Relaxed structures from a DFT study of a free-standing (110) film of 8 cation layers cut from rutile (P42/mnm) TiO2; bare

They can include metastable forms, forms that only their symmetry keeps from distorting, and reference structures, such as a clean host or a free molecule. Many lattices were held, and may come from another functional. Learned potentials proposed many of the starting structures, and made any amorphous part.

A film (32 O and 16 Ti atoms), relaxed in r2SCAN+rVV10:
48
Lattice="2.9507 0 0 0 6.4826 0 0 0 39.5" pbc="T T F"
O 2.943 3.256 7.014
Ti 1.468 3.257 8.073
O 1.468 1.236 8.184
O 1.469 5.277 8.18
Ti 2.944 0.015 8.524
O 2.944 3.256 9.563
O 2.945 0.009 10.314
Ti 2.944 3.248 11.382
O 1.47 1.966 11.56
O 1.469 4.535 11.565
Ti 1.47 0.006 11.721
O 2.945 0.01 12.87
O 2.945 3.246 13.564
Ti 1.468 3.247 14.742
O 1.47 1.267 14.856
O 1.471 5.226 14.853
Ti 2.942 0.006 14.999
O 2.946 3.247 16.113
O 2.945 0.002 16.864
Ti 2.946 3.242 17.987
O 1.47 1.973 18.11
O 1.47 4.513 18.113
Ti 1.471 0 18.219
O 2.946 0.002 19.408
O 2.946 3.24 20.092
Ti 1.469 3.239 21.281
O 1.47 1.269 21.39
O 1.471 5.211 21.387
Ti 2.944 6.481 21.513
O 2.946 3.24 22.636
O 2.947 6.478 23.387
Ti 2.947 3.237 24.501
O 1.472 1.975 24.644
O 1.471 4.499 24.647
Ti 1.472 6.478 24.758
O 2.947 6.478 25.936
O 2.947 3.231 26.63
Ti 1.472 3.237 27.779
O 1.472 1.275 27.94
O 1.472 5.189 27.934
Ti 2.947 6.476 28.118
O 2.947 3.232 29.186
O 2.947 6.465 29.937
Ti 2.948 3.224 30.976
O 1.472 2.003 31.315
O 1.472 4.445 31.321
Ti 1.472 6.464 31.427
O 2.947 6.467 32.486
